Relaxed point defects in YNbO4 (C2/c)

Each is one defect in a periodic cell, named by the atoms that it adds and removes. Nearby atoms may have rearranged, and its site needn't be the most stable one. Unless it was free, the lattice is the bulk crystal's, which may come from another functional.

Zr in place of one Y atom (Nb10O40Y9Zr, charge -1, atomic moments summing to 1.9 μB), loosely relaxed in r2SCAN:
60
Lattice="7.2411 5.4922 3.7761 7.2411 -5.4922 3.7761 3.2286 5.4922 -7.6013" pbc="T T T"
O 3.952 5.191 -6.528
O 5.712 3.142 -5.074
O 6.067 5.789 -4.879
Y 7.827 4.059 -4.758
Nb 4.291 4.347 -4.79
O 2.818 3.216 -4.428
O 7.635 2.229 -3.184
O 11.087 7.849 -3.2
O 11.481 5.196 -2.969
Nb 6.107 1.173 -2.867
Zr 9.703 1.467 -2.907
Nb 9.665 6.658 -2.883
O 7.688 5.126 -2.716
O 4.692 2.335 -2.572
O 8.19 7.8 -2.553
O 11.566 2.268 -2.449
O 9.342 3.161 -1.356
O 6.316 0.346 -1.147
O 9.772 5.837 -1.11
Y 7.967 -1.401 -0.982
Y 11.447 4.06 -0.993
Nb 7.928 4.335 -0.973
Nb 15.015 4.278 -0.985
O 2.567 0.288 -0.853
O 9.559 0.469 -0.932
Y 4.351 4.048 -0.938
O 13.16 5.804 -0.817
O 6.051 5.854 -0.793
O 13.562 3.124 -0.701
O 6.506 3.167 -0.68
O 4.223 2.325 0.551
O 11.198 2.323 0.596
O 15.287 5.134 0.728
O 4.645 -0.349 0.789
O 11.603 -0.339 0.757
O 8.098 5.174 0.785
Nb 9.746 1.147 0.915
Nb 2.701 1.159 0.936
Y 6.249 1.426 0.925
Y 13.3 1.407 0.917
Y 9.795 6.935 0.941
O 7.991 -0.299 1.015
O 11.48 5.162 1.055
O 8.354 2.365 1.257
O 9.58 -2.381 2.46
O 6.035 3.199 2.493
O 13.084 3.19 2.462
O 9.991 0.34 2.689
Nb 8.105 -1.16 2.832
Y 8.127 4.099 2.823
Nb 11.621 4.332 2.823
O 6.177 0.349 2.978
O 10.204 3.153 3.181
O 6.61 -2.37 3.351
O 14.919 2.374 4.397
Nb 13.505 1.194 4.728
Y 9.938 1.398 4.722
O 11.638 -0.333 4.899
O 12.047 2.324 5.058
O 13.754 0.45 6.532

Zr in place of one Y atom (Nb10O40Y9Zr, charge -2, atomic moments summing to 2.8 μB), loosely relaxed in r2SCAN:
60
Lattice="7.2411 5.4922 3.7761 7.2411 -5.4922 3.7761 3.2286 5.4922 -7.6013" pbc="T T T"
O 3.95 5.179 -6.522
O 5.687 3.135 -5.08
O 6.055 5.79 -4.865
Y 7.812 4.037 -4.751
Nb 4.273 4.351 -4.783
O 2.8 3.224 -4.43
O 7.692 2.252 -3.262
O 11.073 7.834 -3.222
O 11.47 5.212 -2.967
Nb 6.108 1.131 -2.873
Zr 9.642 1.487 -2.901
Nb 9.651 6.648 -2.885
O 7.716 5.143 -2.731
O 4.622 2.328 -2.491
O 11.567 2.276 -2.451
O 8.197 7.801 -2.534
O 9.349 3.16 -1.367
O 6.253 0.304 -1.076
O 9.76 5.827 -1.11
Y 7.935 -1.39 -0.982
Y 4.364 4.013 -0.965
Y 11.468 4.061 -0.995
Nb 7.926 4.34 -0.981
Nb 14.995 4.335 -0.969
O 2.539 0.3 -0.855
O 9.574 0.466 -0.914
O 13.215 5.776 -0.892
O 6.072 5.833 -0.826
O 6.521 3.143 -0.68
O 13.576 3.131 -0.667
O 4.19 2.325 0.563
O 11.196 2.326 0.586
O 4.586 -0.349 0.809
O 11.597 -0.327 0.763
O 8.073 5.158 0.786
O 15.335 5.169 0.758
Nb 2.68 1.145 0.939
Nb 9.747 1.157 0.929
Y 6.219 1.428 0.921
Y 13.306 1.411 0.913
Y 9.822 6.947 0.941
O 7.992 -0.294 1.019
O 11.441 5.149 1.035
O 8.343 2.364 1.266
O 9.549 -2.369 2.468
O 6.005 3.224 2.485
O 13.072 3.172 2.451
O 9.992 0.34 2.695
Nb 8.101 -1.14 2.834
Y 8.113 4.097 2.832
Nb 11.638 4.357 2.811
O 6.176 0.346 2.97
O 10.21 3.17 3.175
O 6.633 -2.353 3.325
O 14.916 2.362 4.372
Nb 13.504 1.174 4.708
Y 9.946 1.406 4.716
O 11.69 -0.329 4.866
O 12.06 2.325 5.04
O 13.746 0.457 6.523

Zr in place of one Y atom (Nb10O40Y9Zr, atomic moments summing to 0.9 μB), loosely relaxed in r2SCAN:
60
Lattice="7.2411 5.4922 3.7761 7.2411 -5.4922 3.7761 3.2286 5.4922 -7.6013" pbc="T T T"
O 3.935 5.169 -6.493
O 5.699 3.157 -5.079
O 6.114 5.821 -4.933
Y 7.804 4.057 -4.767
Nb 4.251 4.308 -4.77
O 2.783 3.198 -4.412
O 7.664 2.252 -3.238
O 11.072 7.816 -3.195
O 11.539 5.147 -3.018
Nb 6.107 1.179 -2.854
Zr 9.622 1.439 -2.871
Nb 9.629 6.658 -2.872
O 7.721 5.147 -2.729
O 11.605 2.249 -2.517
O 4.635 2.336 -2.534
O 8.186 7.816 -2.547
O 9.37 3.132 -1.408
O 6.303 0.324 -1.12
O 9.815 5.816 -1.122
Y 7.935 -1.404 -0.98
Y 4.398 4.055 -0.966
Y 11.461 4.062 -0.978
Nb 7.932 4.313 -0.982
Nb 15.01 4.318 -0.977
O 9.541 0.452 -0.896
O 2.484 0.326 -0.791
O 6.046 5.821 -0.811
O 13.148 5.82 -0.82
O 6.501 3.135 -0.668
O 13.564 3.158 -0.668
O 4.144 2.335 0.619
O 11.211 2.333 0.59
O 11.643 -0.33 0.739
O 15.331 5.173 0.749
O 4.608 -0.345 0.775
O 8.094 5.157 0.783
Nb 2.684 1.183 0.934
Nb 9.765 1.182 0.917
Y 6.239 1.42 0.923
Y 13.32 1.41 0.905
Y 9.796 6.914 0.932
O 7.933 -0.333 1.074
O 11.418 5.146 1.083
O 8.341 2.351 1.251
O 9.533 -2.355 2.519
O 6.004 3.198 2.487
O 13.086 3.155 2.467
O 9.987 0.33 2.663
Nb 8.103 -1.179 2.836
Y 8.091 4.085 2.835
Nb 11.638 4.302 2.817
O 6.216 0.324 2.98
O 10.187 3.158 3.164
O 6.671 -2.362 3.259
O 14.933 2.351 4.383
Nb 13.51 1.179 4.711
Y 9.954 1.408 4.725
O 11.628 -0.335 4.886
O 12.063 2.329 5.041
O 13.727 0.448 6.526

Zr in place of one Y atom (Nb24O96Y23Zr, charge +1), relaxed in r2SCAN:
144
Lattice="0.4703 -5.4922 11.3873 -7.0843 10.9844 0.0196 -7.0843 -10.9844 0.0196" pbc="T T T"
O -6.48 -3.175 0.641
O -2.82 2.241 0.622
O -6.483 7.831 0.645
O -10.043 2.336 0.656
O -6.014 -5.861 0.804
O -9.58 -0.335 0.811
O -2.382 -0.32 0.804
O -6.028 5.147 0.799
Zr -7.93 -9.576 0.971
Nb -7.931 -4.315 0.972
Y -11.477 -4.089 0.977
Y -4.385 -4.089 0.965
Nb -11.482 1.197 0.971
Nb -4.378 1.196 0.971
Y -7.93 1.411 0.971
Nb -7.931 6.683 0.97
O -9.849 -5.86 1.14
O -13.483 -0.321 1.138
O -6.283 -0.336 1.133
O -9.833 5.146 1.143
O -5.958 -8.744 1.302
O -9.382 -3.175 1.302
O -2.294 -3.153 1.278
O -5.818 2.336 1.286
O -8.181 -7.865 2.443
O -11.729 -2.32 2.535
O -4.63 -2.332 2.528
O -8.175 3.163 2.535
O -7.725 -5.173 2.701
O -11.292 0.337 2.687
O -4.166 0.339 2.677
O -7.717 5.846 2.706
O -8.024 -10.533 2.944
Y -6.091 -6.909 2.865
Nb -9.618 -6.696 2.867
Y -9.626 -1.417 2.872
Y -2.545 -1.411 2.85
Nb -13.175 -1.181 2.86
Nb -6.085 -1.197 2.863
Y -6.085 4.088 2.869
Nb -9.631 4.297 2.872
O -11.519 -5.158 3.047
O -4.447 -5.153 3.028
O -7.991 0.34 3.031
O -4.008 -7.84 3.147
O -3.98 3.141 3.148
O -7.534 -2.341 3.191
O -0.461 -2.298 3.187
O -6.341 -8.642 4.424
O -9.871 -3.167 4.44
O -2.784 -3.158 4.426
O -6.323 2.33 4.426
O -5.91 -11.316 4.567
O -9.406 -5.855 4.599
O -2.329 -5.844 4.584
O -5.861 -0.347 4.588
Nb -7.788 -9.78 4.751
Nb -11.319 -4.307 4.779
Nb -4.231 -4.304 4.761
Y -7.775 -4.085 4.77
Nb -7.779 1.194 4.76
Y -11.325 1.415 4.768
Y -4.233 1.414 4.756
Y -7.778 6.909 4.772
O -6.139 -5.842 4.929
O -9.694 -0.345 4.93
O -2.563 -0.329 4.897
O -6.142 5.148 4.934
O -9.223 -8.629 5.079
O -12.765 -3.156 5.1
O -5.682 -3.162 5.09
O -9.231 2.336 5.089
O -4.477 -7.824 6.321
O -8.019 -2.332 6.338
O -0.93 -2.324 6.318
O -4.479 3.167 6.326
O -7.564 -10.62 6.482
O -11.107 -5.146 6.517
O -4.012 -5.144 6.497
O -7.562 0.346 6.49
Y -5.927 -12.387 6.647
Nb -2.377 -1.18 6.644
Y -9.466 -6.899 6.678
Y -2.383 -6.902 6.657
Nb -5.922 -6.68 6.666
Y -5.922 -1.413 6.659
Nb -9.47 -1.191 6.663
Nb -5.928 4.309 6.667
O -7.828 -5.143 6.841
O -11.386 0.349 6.833
O -4.277 0.346 6.812
O -7.828 5.855 6.845
O -7.373 -7.82 6.995
O -10.922 -2.33 7.005
O -3.821 -2.327 6.987
O -7.376 3.166 6.989
O -9.707 -8.654 8.24
O -6.158 -3.157 8.243
O -9.713 2.335 8.249
O -13.254 -3.136 8.268
O -5.699 -5.836 8.401
O -2.158 -0.351 8.381
O -9.259 -0.343 8.396
O -5.742 5.163 8.413
Nb -4.076 -9.799 8.549
Y -7.614 -9.574 8.561
Nb -7.612 -4.296 8.571
Nb -0.519 -4.289 8.558
Y -11.159 -4.077 8.575
Y -4.065 -4.078 8.559
Nb -4.072 1.187 8.551
Y -7.615 1.414 8.556
O -5.991 -11.348 8.731
O -9.531 -5.837 8.745
O -2.398 -5.825 8.741
O -5.973 -0.35 8.727
O -5.522 -8.657 8.891
O -9.069 -3.16 8.904
O -1.965 -3.15 8.885
O -5.521 2.332 8.882
O -7.857 -7.833 10.141
O -7.846 3.193 10.123
O -11.413 -2.351 10.183
O -4.297 -2.348 10.162
O -3.877 -10.65 10.283
O -7.401 -5.151 10.3
O -3.855 0.339 10.281
O -0.283 -5.041 10.365
Y -2.214 -1.418 10.446
Nb -5.774 -12.186 10.463
Y -5.766 -6.908 10.46
Nb -9.306 -6.688 10.469
Nb -2.216 -6.674 10.468
Y -9.308 -1.403 10.461
Nb -5.759 -1.196 10.457
Y -5.763 4.081 10.459
O -7.667 -10.664 10.63
O -4.099 -5.154 10.641
O -7.674 0.353 10.622
O -11.227 -5.153 10.654
O -10.761 -7.824 10.802
O -3.662 -7.812 10.795
O -7.216 -2.328 10.795
O -7.209 -13.357 10.888

Zr in place of one Y atom (Nb10O40Y9Zr, charge +1), loosely relaxed in HSE06:
60
Lattice="7.2411 5.4922 3.7761 7.2411 -5.4922 3.7761 3.2286 5.4922 -7.6013" pbc="T T T"
O 3.919 5.159 -6.494
O 5.682 3.174 -5.079
O 6.106 5.829 -4.959
Y 7.789 4.066 -4.772
Nb 4.235 4.311 -4.775
O 2.787 3.202 -4.406
O 7.645 2.223 -3.214
O 11.064 7.794 -3.197
O 11.553 5.121 -3.042
Nb 6.093 1.19 -2.852
Zr 9.626 1.413 -2.873
Nb 9.624 6.661 -2.875
O 7.697 5.123 -2.707
O 8.184 7.796 -2.551
O 11.604 2.221 -2.535
O 4.66 2.324 -2.537
O 9.358 3.139 -1.406
O 6.301 0.338 -1.148
O 9.819 5.816 -1.144
Y 7.933 -1.415 -0.978
Y 4.39 4.092 -0.962
Y 11.459 4.064 -0.977
Nb 7.93 4.301 -0.982
Nb 15.013 4.312 -0.976
O 9.533 0.45 -0.898
O 2.478 0.337 -0.775
O 6.038 5.84 -0.792
O 13.143 5.829 -0.79
O 6.496 3.159 -0.673
O 13.568 3.174 -0.673
O 4.12 2.326 0.613
O 11.202 2.322 0.582
O 11.643 -0.336 0.724
O 15.325 5.161 0.745
O 4.597 -0.336 0.762
O 8.111 5.142 0.762
Nb 2.69 1.19 0.928
Nb 9.766 1.184 0.909
Y 6.238 1.416 0.929
Y 13.312 1.413 0.909
Y 9.783 6.907 0.924
O 7.909 -0.351 1.091
O 11.42 5.154 1.09
O 8.34 2.329 1.241
O 9.526 -2.334 2.525
O 5.993 3.204 2.482
O 13.073 3.176 2.466
O 9.984 0.347 2.644
Nb 8.092 -1.192 2.834
Y 8.088 4.077 2.83
Nb 11.631 4.304 2.813
O 6.201 0.325 2.996
O 10.188 3.176 3.161
O 6.664 -2.353 3.258
O 14.92 2.33 4.389
Nb 13.495 1.184 4.719
Y 9.95 1.412 4.719
O 11.618 -0.334 4.903
O 12.06 2.324 5.047
O 13.728 0.451 6.527

Zr in place of one Y atom (Nb10O40Y9Zr, atomic moments summing to 0.9 μB), loosely relaxed in HSE06:
60
Lattice="7.2411 5.4922 3.7761 7.2411 -5.4922 3.7761 3.2286 5.4922 -7.6013" pbc="T T T"
O 3.945 5.135 -6.48
O 5.683 3.145 -5.063
O 6.093 5.814 -4.933
Y 7.793 4.043 -4.755
Nb 4.245 4.298 -4.771
O 2.768 3.22 -4.417
O 7.723 2.234 -3.287
O 11.07 7.797 -3.196
O 11.545 5.134 -3.035
Nb 6.09 1.148 -2.863
Zr 9.579 1.426 -2.88
Nb 9.621 6.672 -2.874
O 7.714 5.13 -2.714
O 11.604 2.222 -2.528
O 4.584 2.33 -2.458
O 8.179 7.8 -2.55
O 9.369 3.162 -1.398
O 6.244 0.307 -1.069
O 9.817 5.833 -1.144
Y 7.905 -1.395 -0.985
Y 4.398 4.058 -0.993
Y 11.48 4.082 -0.974
Nb 7.93 4.315 -0.979
Nb 14.987 4.335 -0.971
O 9.51 0.472 -0.899
O 13.196 5.789 -0.875
O 2.47 0.352 -0.769
O 6.064 5.825 -0.814
O 6.515 3.145 -0.678
O 13.57 3.152 -0.673
O 4.106 2.321 0.631
O 11.2 2.32 0.571
O 11.625 -0.326 0.724
O 15.339 5.162 0.747
O 4.558 -0.339 0.792
O 8.103 5.137 0.766
Nb 2.678 1.174 0.949
Nb 9.765 1.184 0.905
Y 6.225 1.411 0.931
Y 13.309 1.409 0.908
Y 9.815 6.928 0.929
O 7.916 -0.344 1.085
O 11.392 5.146 1.076
O 8.341 2.33 1.254
O 9.51 -2.326 2.538
O 5.982 3.227 2.483
O 13.063 3.164 2.456
O 9.98 0.348 2.644
Nb 8.098 -1.161 2.833
Y 8.087 4.08 2.838
Nb 11.653 4.336 2.81
O 6.205 0.335 2.997
O 6.685 -2.333 3.247
O 10.203 3.199 3.166
O 14.919 2.329 4.374
Nb 13.506 1.164 4.709
Y 9.968 1.405 4.713
O 11.668 -0.343 4.876
O 12.078 2.315 5.036
O 13.753 0.465 6.523

Zr in place of one Y atom (Nb10O40Y9Zr, charge -1, atomic moments summing to 1.8 μB), relaxed in HSE06:
60
Lattice="7.2411 5.4922 3.7761 7.2411 -5.4922 3.7761 3.2286 5.4922 -7.6013" pbc="T T T"
O 3.953 5.186 -6.52
O 5.69 3.164 -5.087
O 6.052 5.794 -4.878
Y 7.818 4.058 -4.758
Nb 4.282 4.359 -4.788
O 2.822 3.238 -4.428
O 7.633 2.215 -3.197
O 11.074 7.827 -3.204
O 11.47 5.191 -2.971
Nb 6.109 1.155 -2.87
Zr 9.7 1.479 -2.906
Nb 9.664 6.651 -2.88
O 7.693 5.123 -2.714
O 4.699 2.318 -2.566
O 11.564 2.26 -2.455
O 8.2 7.78 -2.549
O 9.339 3.176 -1.364
O 6.313 0.347 -1.144
O 9.774 5.843 -1.115
Y 7.96 -1.398 -0.986
Y 11.448 4.053 -0.993
Nb 7.929 4.346 -0.972
Nb 15.014 4.289 -0.985
O 2.571 0.292 -0.852
O 9.563 0.476 -0.927
Y 4.358 4.036 -0.938
O 13.165 5.805 -0.823
O 6.051 5.862 -0.789
O 13.574 3.14 -0.69
O 6.518 3.181 -0.663
O 4.225 2.316 0.546
O 11.188 2.302 0.594
O 15.295 5.124 0.725
O 4.642 -0.355 0.785
O 11.602 -0.344 0.753
O 8.092 5.173 0.787
Nb 9.747 1.139 0.916
Nb 2.704 1.159 0.936
Y 6.248 1.43 0.923
Y 13.3 1.406 0.915
Y 9.8 6.939 0.947
O 7.998 -0.308 1.016
O 11.476 5.15 1.059
O 8.368 2.346 1.27
O 9.586 -2.369 2.451
O 6.026 3.22 2.489
O 13.072 3.204 2.455
O 9.986 0.342 2.682
Nb 8.11 -1.159 2.833
Y 8.128 4.102 2.828
Nb 11.619 4.339 2.823
O 6.188 0.352 2.987
O 10.212 3.169 3.188
O 6.605 -2.357 3.352
O 14.911 2.358 4.389
Nb 13.508 1.187 4.727
Y 9.938 1.397 4.721
O 11.642 -0.336 4.902
O 12.06 2.307 5.062
O 13.754 0.46 6.53

Zr in place of one Y atom (Nb10O40Y9Zr, charge -2, atomic moments summing to 0.9 μB), loosely relaxed in HSE06:
60
Lattice="7.2411 5.4922 3.7761 7.2411 -5.4922 3.7761 3.2286 5.4922 -7.6013" pbc="T T T"
O 3.956 5.172 -6.514
O 5.677 3.156 -5.091
O 6.05 5.792 -4.861
Nb 4.275 4.358 -4.779
Y 7.813 4.029 -4.74
O 2.807 3.249 -4.434
O 7.705 2.236 -3.258
O 11.07 7.824 -3.217
O 11.465 5.205 -2.964
Nb 6.111 1.121 -2.868
Zr 9.651 1.498 -2.906
Nb 9.656 6.648 -2.876
O 7.718 5.139 -2.717
O 4.627 2.322 -2.495
O 8.202 7.786 -2.536
O 11.565 2.262 -2.44
O 9.349 3.18 -1.361
O 6.261 0.306 -1.071
O 9.774 5.844 -1.11
Y 7.931 -1.385 -0.982
Y 4.365 3.993 -0.967
Y 11.475 4.057 -0.993
Nb 7.929 4.345 -0.975
Nb 15.005 4.332 -0.982
O 2.555 0.295 -0.85
O 9.573 0.474 -0.916
O 13.221 5.777 -0.894
O 6.072 5.845 -0.814
O 6.534 3.164 -0.664
O 13.593 3.15 -0.662
O 4.205 2.311 0.564
O 11.189 2.305 0.588
O 15.335 5.152 0.74
O 4.598 -0.365 0.809
O 11.594 -0.33 0.757
O 8.082 5.158 0.784
Nb 2.687 1.145 0.943
Nb 9.752 1.147 0.919
Y 6.226 1.424 0.921
Y 13.303 1.41 0.911
O 7.998 -0.299 1.016
O 11.448 5.139 1.046
Y 9.836 6.956 0.954
O 8.361 2.344 1.277
O 13.062 3.186 2.448
O 9.563 -2.359 2.46
O 6.012 3.242 2.488
O 9.992 0.347 2.681
Nb 8.111 -1.138 2.836
Y 8.13 4.101 2.83
Nb 11.637 4.363 2.818
O 6.182 0.356 2.986
O 10.224 3.179 3.183
O 6.629 -2.349 3.331
O 14.911 2.346 4.366
Nb 13.513 1.169 4.712
Y 9.951 1.4 4.717
O 11.689 -0.337 4.871
O 12.073 2.302 5.047
O 13.753 0.459 6.519

Mo in place of one Nb atom (MoNb9O40Y10, charge -1, atomic moments summing to 1.9 μB), loosely relaxed in r2SCAN:
60
Lattice="7.2411 5.4922 3.7761 7.2411 -5.4922 3.7761 3.2286 5.4922 -7.6013" pbc="T T T"
O 4.038 5.171 -6.493
O 5.703 3.178 -5.079
O 6.152 5.849 -4.935
Y 7.801 4.094 -4.772
Nb 4.234 4.299 -4.766
O 2.796 3.166 -4.388
O 7.535 2.339 -3.205
O 11.076 7.844 -3.217
O 11.522 5.159 -3.04
Nb 6.087 1.198 -2.868
Y 9.626 1.419 -2.878
Mo 9.626 6.609 -2.879
O 7.732 5.161 -2.718
O 11.715 2.339 -2.552
O 4.631 2.326 -2.52
O 8.176 7.845 -2.542
O 9.376 3.15 -1.308
O 6.295 0.344 -1.14
O 9.785 5.799 -1.097
Y 7.953 -1.456 -1.016
Y 4.392 4.081 -0.966
Y 11.451 4.093 -0.985
Nb 7.957 4.337 -0.972
Nb 15.02 4.298 -0.992
O 2.488 0.346 -0.792
O 9.593 0.337 -0.836
O 6.029 5.841 -0.809
O 13.1 5.849 -0.822
O 13.551 3.177 -0.68
O 6.501 3.181 -0.643
O 4.15 2.326 0.589
O 11.24 2.33 0.584
O 11.693 -0.346 0.744
O 15.214 5.17 0.735
O 4.607 -0.343 0.764
O 8.109 5.139 0.794
Nb 2.695 1.198 0.936
Nb 9.798 1.176 0.907
Y 6.259 1.407 0.928
Y 13.384 1.438 0.903
Y 9.764 6.9 0.916
O 7.914 -0.354 1.049
O 11.417 5.149 1.08
O 8.352 2.318 1.246
O 9.525 -2.31 2.485
O 5.988 3.167 2.454
O 13.078 3.167 2.473
O 9.997 0.35 2.653
Nb 8.068 -1.155 2.816
Nb 11.633 4.308 2.81
O 6.241 0.307 2.94
Y 8.072 4.037 2.86
O 6.649 -2.342 3.15
O 10.188 3.168 3.147
O 14.912 2.318 4.375
Nb 13.466 1.176 4.714
Y 9.88 1.438 4.717
O 11.574 -0.345 4.876
O 12.024 2.33 5.038
O 13.673 0.337 6.456

Mo in place of one Nb atom (MoNb23O96Y24, charge +1), relaxed in r2SCAN:
144
Lattice="0.4703 -5.4922 11.3873 -7.0843 10.9844 0.0196 -7.0843 -10.9844 0.0196" pbc="T T T"
O -10.018 2.316 0.648
O -2.944 2.334 0.647
O -6.475 7.816 0.64
O -6.573 -3.224 0.666
O -6.041 -5.832 0.792
O -9.557 -0.377 0.817
O -2.491 -0.348 0.789
O -6.019 5.146 0.804
Y -7.93 -9.574 0.97
Mo -7.931 -4.316 0.97
Y -11.494 -4.103 0.975
Y -4.366 -4.103 0.968
Nb -11.467 1.177 0.98
Nb -4.394 1.18 0.963
Y -7.93 1.401 0.974
Nb -7.93 6.679 0.973
O -9.815 -5.828 1.149
O -6.304 -0.376 1.126
O -9.84 5.145 1.143
O -13.369 -0.349 1.155
O -5.832 -8.653 1.276
O -9.288 -3.223 1.273
O -2.301 -3.167 1.285
O -5.843 2.317 1.297
O -8.161 -7.795 2.533
O -11.685 -2.336 2.53
O -4.659 -2.346 2.51
O -8.177 3.156 2.544
O -7.695 -5.081 2.613
O -11.253 0.344 2.719
O -4.188 0.334 2.697
O -7.722 5.833 2.703
Y -6.06 -6.923 2.854
Nb -9.651 -6.71 2.868
Y -9.618 -1.381 2.907
Y -2.544 -1.414 2.854
Nb -13.151 -1.202 2.881
Nb -6.081 -1.178 2.879
Y -6.095 4.074 2.869
Nb -9.624 4.299 2.879
O -7.988 -10.639 3.029
O -11.527 -5.159 3.034
O -4.45 -5.155 3.018
O -7.982 0.353 3.047
O -3.991 -7.831 3.186
O -7.537 -2.316 3.2
O -0.441 -2.333 3.168
O -4.006 3.14 3.183
O -6.324 -8.652 4.428
O -9.861 -3.158 4.428
O -2.786 -3.16 4.417
O -6.323 2.337 4.446
O -5.867 -11.337 4.594
O -9.372 -5.829 4.56
O -2.33 -5.836 4.587
O -5.864 -0.338 4.611
Nb -4.236 -4.298 4.748
Nb -7.774 -9.797 4.76
Nb -11.318 -4.297 4.761
Y -7.771 -4.052 4.779
Nb -7.775 1.201 4.782
Y -11.321 1.412 4.787
Y -4.231 1.405 4.768
Y -7.775 6.906 4.768
O -6.159 -5.831 4.903
O -9.685 -0.339 4.948
O -2.588 -0.347 4.925
O -6.136 5.152 4.926
O -9.221 -8.646 5.081
O -12.761 -3.155 5.1
O -5.683 -3.151 5.087
O -9.23 2.338 5.106
O -4.485 -7.818 6.328
O -8.016 -2.329 6.337
O -0.93 -2.329 6.321
O -4.469 3.163 6.327
O -7.556 -10.63 6.501
O -11.088 -5.145 6.484
O -4.031 -5.143 6.478
O -7.562 0.348 6.508
Nb -5.931 -6.67 6.64
Y -5.929 -12.394 6.668
Y -9.463 -6.898 6.651
Y -2.386 -6.9 6.655
Y -5.918 -1.404 6.668
Nb -9.468 -1.188 6.682
Nb -2.373 -1.182 6.663
Nb -5.924 4.3 6.656
O -7.831 -5.136 6.818
O -4.275 0.35 6.835
O -7.831 5.839 6.834
O -11.385 0.347 6.862
O -7.374 -7.82 6.986
O -10.918 -2.329 6.999
O -3.823 -2.325 6.987
O -7.375 3.162 6.997
O -9.703 -8.642 8.24
O -6.165 -3.154 8.229
O -13.249 -3.156 8.262
O -9.716 2.335 8.253
O -5.717 -5.835 8.383
O -9.256 -0.342 8.41
O -2.145 -0.337 8.404
O -5.705 5.147 8.387
Y -7.618 -9.546 8.545
Nb -0.531 -4.304 8.547
Y -4.073 -4.079 8.546
Nb -4.077 -9.79 8.569
Nb -7.617 -4.292 8.553
Y -11.156 -4.088 8.559
Nb -4.065 1.195 8.563
Y -7.615 1.416 8.569
O -9.521 -5.832 8.716
O -2.444 -5.843 8.722
O -5.975 -0.341 8.731
O -6.016 -11.323 8.763
O -5.532 -8.65 8.901
O -9.067 -3.153 8.885
O -1.982 -3.161 8.883
O -5.516 2.333 8.894
O -7.854 -7.81 10.128
O -11.384 -2.353 10.145
O -4.316 -2.338 10.128
O -7.865 3.159 10.145
O -3.864 -10.65 10.296
O -7.41 -5.139 10.286
O -0.316 -5.148 10.278
O -3.853 0.339 10.293
Y -5.774 -6.874 10.423
Nb -9.308 -6.671 10.45
Nb -5.74 -12.202 10.458
Nb -2.24 -6.694 10.451
Y -9.297 -1.419 10.468
Y -2.245 -1.43 10.452
Nb -5.766 -1.193 10.457
Y -5.761 4.078 10.458
O -11.2 -5.159 10.632
O -4.141 -5.147 10.613
O -7.669 0.34 10.631
O -7.689 -10.576 10.713
O -7.228 -13.289 10.795
O -10.73 -7.839 10.82
O -3.707 -7.828 10.802
O -7.214 -2.336 10.789
